Relaxed structures: Ba4SrAu2S7O

Biaxial strain was applied to Ba4SrAu2S7O in the (100) plane. Positive strain is tensile. Indices refer to the conventional cell of the ordered crystal (Cm). The atoms and the rest of the lattice relaxed, so that the only stress is the imposed one.

Ba4SrAu2S7O (Cm), relaxed in HSE06:
{"group": "Cm", "cell": {"a": 12.762, "b": 9.644, "c": 8.111, "beta": 127.2}, "sites": [["Au", "2a", 0.0037, 0.5, 0.238], ["Au", "2a", 0.4977, 0, 0.748], ["Ba", "4b", 0.2287, 0.2305, 0.7362], ["Ba", "4b", 0.2693, 0.2916, 0.2861], ["O", "2a", 0.2021, 0.5, 0.3967], ["S", "2a", 0.2329, 0.5, 0.953], ["S", "2a", 0.2655, 0, 0.5075], ["S", "2a", 0.2713, 0, 0.0441], ["S", "4b", 0.003, 0.253, 0.2439], ["S", "4b", 0.4962, 0.2487, 0.7659], ["Sr", "2a", 0.0323, 0, 0.0487]]}

Ba4SrAu2S7O (Cm), -1.5% biaxial strain in the (100) plane, relaxed in HSE06:
{"group": "Cm", "cell": {"a": 12.779, "b": 9.507, "c": 7.991, "beta": 126.18}, "sites": [["Au", "2a", 0.0038, 0.5, 0.241], ["Au", "2a", 0.4969, 0, 0.748], ["Ba", "4b", 0.2268, 0.2356, 0.7292], ["Ba", "4b", 0.2707, 0.2908, 0.2893], ["O", "2a", 0.2011, 0.5, 0.4103], ["S", "2a", 0.2282, 0.5, 0.9539], ["S", "2a", 0.2681, 0, 0.5071], ["S", "2a", 0.2745, 0, 0.0424], ["S", "4b", 0.0025, 0.2496, 0.2437], ["S", "4b", 0.496, 0.2519, 0.7639], ["Sr", "2a", 0.0354, 0, 0.0452]]}

Ba4SrAu2S7O (Cm), -1.5% biaxial strain in the (100) plane, relaxed in PBEsol:
{"group": "Cm", "cell": {"a": 12.649, "b": 9.388, "c": 7.865, "beta": 126.51}, "sites": [["Au", "2a", 0.0032, 0.5, 0.2429], ["Au", "2a", 0.498, 0, 0.7484], ["Ba", "4b", 0.2273, 0.238, 0.7263], ["Ba", "4b", 0.2697, 0.29, 0.2887], ["O", "2a", 0.2052, 0.5, 0.4245], ["S", "2a", 0.2323, 0.5, 0.959], ["S", "2a", 0.2658, 0, 0.5027], ["S", "2a", 0.2717, 0, 0.0378], ["S", "4b", 0.4987, 0.2537, 0.7664], ["S", "4b", 0.5, 0.2526, 0.2409], ["Sr", "2a", 0.0326, 0, 0.04]]}

Ba4SrAu2S7O (Cm), -1.5% biaxial strain in the (100) plane, relaxed in r2SCAN:
{"group": "Cm", "cell": {"a": 12.825, "b": 9.47, "c": 7.98, "beta": 126.03}, "sites": [["Au", "2a", 0.0036, 0.5, 0.2433], ["Au", "2a", 0.4967, 0, 0.7477], ["Ba", "4b", 0.2261, 0.2388, 0.7248], ["Ba", "4b", 0.2712, 0.2904, 0.29], ["O", "2a", 0.2023, 0.5, 0.4218], ["S", "2a", 0.2279, 0.5, 0.9556], ["S", "2a", 0.2681, 0, 0.5049], ["S", "2a", 0.2743, 0, 0.0401], ["S", "4b", 0.0019, 0.2477, 0.2428], ["S", "4b", 0.4967, 0.254, 0.7642], ["Sr", "2a", 0.0352, 0, 0.0429]]}

Ba4SrAu2S7O (Cm), +1.5% biaxial strain in the (100) plane, relaxed in HSE06:
{"group": "Cm", "cell": {"a": 12.727, "b": 9.796, "c": 8.235, "beta": 128.11}, "sites": [["Au", "2a", 0.0018, 0.5, 0.2523], ["Au", "2a", 0.4967, 0, 0.7652], ["Ba", "4b", 0.2317, 0.2075, 0.7172], ["Ba", "4b", 0.2693, 0.2738, 0.2569], ["O", "2a", 0.2975, 0, 0.6183], ["S", "2a", 0.2319, 0.5, 0.9542], ["S", "2a", 0.2373, 0.5, 0.4908], ["S", "2a", 0.2627, 0, 0.0485], ["S", "4b", 0.004, 0.2548, 0.2332], ["S", "4b", 0.4962, 0.2434, 0.7557], ["Sr", "2a", 0.4698, 0.5, 0.9446]]}

Ba4SrAu2S7O (Cm), +1.5% biaxial strain in the (100) plane, relaxed in PBEsol:
{"group": "Cm", "cell": {"a": 12.613, "b": 9.674, "c": 8.106, "beta": 128.42}, "sites": [["Au", "2a", 0.0009, 0.5, 0.2505], ["Au", "2a", 0.4968, 0, 0.7635], ["Ba", "4b", 0.2323, 0.2085, 0.7168], ["Ba", "4b", 0.2696, 0.2719, 0.2604], ["O", "2a", 0.2925, 0, 0.6024], ["S", "2a", 0.2341, 0.5, 0.9594], ["S", "2a", 0.2395, 0.5, 0.4965], ["S", "2a", 0.2595, 0, 0.0421], ["S", "4b", 0.0018, 0.2526, 0.23], ["S", "4b", 0.4983, 0.2459, 0.7581], ["Sr", "2a", 0.4726, 0.5, 0.9552]]}

Ba4SrAu2S7O (Cm), +1.5% biaxial strain in the (100) plane, relaxed in r2SCAN:
{"group": "Cm", "cell": {"a": 12.791, "b": 9.759, "c": 8.224, "beta": 128.07}, "sites": [["Au", "2a", 0.0017, 0.5, 0.2517], ["Au", "2a", 0.4968, 0, 0.763], ["Ba", "4b", 0.2314, 0.2081, 0.7161], ["Ba", "4b", 0.2703, 0.2716, 0.2613], ["O", "2a", 0.2957, 0, 0.606], ["S", "2a", 0.232, 0.5, 0.9566], ["S", "2a", 0.2371, 0.5, 0.4943], ["S", "2a", 0.2628, 0, 0.0462], ["S", "4b", 0.003, 0.2525, 0.2316], ["S", "4b", 0.4968, 0.2454, 0.7565], ["Sr", "2a", 0.4709, 0.5, 0.9511]]}

Ba4SrAu2S7O (Cm), +3% biaxial strain in the (100) plane, relaxed in HSE06:
{"group": "Cm", "cell": {"a": 12.696, "b": 9.941, "c": 8.357, "beta": 128.92}, "sites": [["Au", "2a", 0.0017, 0.5, 0.2528], ["Au", "2a", 0.4971, 0, 0.768], ["Ba", "4b", 0.2323, 0.2066, 0.7203], ["Ba", "4b", 0.2675, 0.2769, 0.2512], ["O", "2a", 0.2975, 0, 0.6318], ["S", "2a", 0.2348, 0.5, 0.9528], ["S", "2a", 0.2402, 0.5, 0.488], ["S", "2a", 0.2593, 0, 0.0503], ["S", "4b", 0.0044, 0.2583, 0.2334], ["S", "4b", 0.4953, 0.24, 0.7552], ["Sr", "2a", 0.4704, 0.5, 0.9362]]}

Ba4SrAu2S7O (Cm), +3% biaxial strain in the (100) plane, relaxed in PBEsol:
{"group": "Cm", "cell": {"a": 12.587, "b": 9.817, "c": 8.226, "beta": 129.23}, "sites": [["Au", "2a", 0.001, 0.5, 0.2502], ["Au", "2a", 0.497, 0, 0.7667], ["Ba", "4b", 0.2327, 0.2077, 0.7196], ["Ba", "4b", 0.2681, 0.2756, 0.2545], ["O", "2a", 0.2923, 0, 0.6163], ["S", "2a", 0.2368, 0.5, 0.958], ["S", "2a", 0.2425, 0.5, 0.4947], ["S", "2a", 0.2565, 0, 0.0436], ["S", "4b", 0.0025, 0.2559, 0.2297], ["S", "4b", 0.4969, 0.2426, 0.757], ["Sr", "2a", 0.4734, 0.5, 0.949]]}

Ba4SrAu2S7O (Cm), +3% biaxial strain in the (100) plane, relaxed in r2SCAN:
{"group": "Cm", "cell": {"a": 12.765, "b": 9.903, "c": 8.346, "beta": 128.92}, "sites": [["Au", "2a", 0.0016, 0.5, 0.2518], ["Au", "2a", 0.4971, 0, 0.7662], ["Ba", "4b", 0.232, 0.2073, 0.719], ["Ba", "4b", 0.2686, 0.2755, 0.255], ["O", "2a", 0.2957, 0, 0.6209], ["S", "2a", 0.2349, 0.5, 0.9548], ["S", "2a", 0.2401, 0.5, 0.4923], ["S", "2a", 0.2594, 0, 0.0481], ["S", "4b", 0.0035, 0.2558, 0.2312], ["S", "4b", 0.4956, 0.242, 0.7555], ["Sr", "2a", 0.472, 0.5, 0.9443]]}

Ba4SrAu2S7O (Cm), +3% biaxial strain in the (100) plane, other dimensions held, relaxed in HSE06:
{"group": "Cm", "cell": {"a": 12.9, "b": 9.941, "c": 8.357, "beta": 128.05}, "sites": [["Au", "2a", 0.0022, 0.5, 0.2532], ["Au", "2a", 0.4977, 0, 0.77], ["Ba", "4b", 0.2325, 0.2062, 0.7187], ["Ba", "4b", 0.2679, 0.2754, 0.2514], ["O", "2a", 0.303, 0, 0.6375], ["S", "2a", 0.2301, 0.5, 0.9499], ["S", "2a", 0.2355, 0.5, 0.4844], ["S", "2a", 0.2652, 0, 0.0532], ["S", "4b", 0.0049, 0.2574, 0.2356], ["S", "4b", 0.4952, 0.2411, 0.7554], ["Sr", "2a", 0.4653, 0.5, 0.9298]]}

Ba4SrAu2S7O (Cm), +3% biaxial strain in the (100) plane, other dimensions held, relaxed in PBEsol:
{"group": "Cm", "cell": {"a": 12.775, "b": 9.817, "c": 8.226, "beta": 128.35}, "sites": [["Au", "2a", 0.0012, 0.5, 0.2503], ["Au", "2a", 0.4981, 0, 0.7691], ["Ba", "4b", 0.2328, 0.2076, 0.7184], ["Ba", "4b", 0.2684, 0.2741, 0.2547], ["O", "2a", 0.2986, 0, 0.6244], ["S", "2a", 0.2326, 0.5, 0.955], ["S", "2a", 0.2375, 0.5, 0.4902], ["S", "2a", 0.262, 0, 0.0467], ["S", "4b", 0.0029, 0.255, 0.2316], ["S", "4b", 0.4969, 0.2435, 0.7569], ["Sr", "2a", 0.4682, 0.5, 0.9411]]}

Ba4SrAu2S7O (Cm), +3% biaxial strain in the (100) plane, other dimensions held, relaxed in r2SCAN:
{"group": "Cm", "cell": {"a": 12.954, "b": 9.903, "c": 8.346, "beta": 127.95}, "sites": [["Au", "2a", 0.0022, 0.5, 0.252], ["Au", "2a", 0.4978, 0, 0.7683], ["Ba", "4b", 0.2318, 0.2072, 0.7173], ["Ba", "4b", 0.269, 0.2738, 0.2556], ["O", "2a", 0.3013, 0, 0.6275], ["S", "2a", 0.2303, 0.5, 0.9521], ["S", "2a", 0.2354, 0.5, 0.4884], ["S", "2a", 0.2654, 0, 0.051], ["S", "4b", 0.0041, 0.2548, 0.2333], ["S", "4b", 0.4955, 0.2431, 0.7554], ["Sr", "2a", 0.4667, 0.5, 0.9376]]}
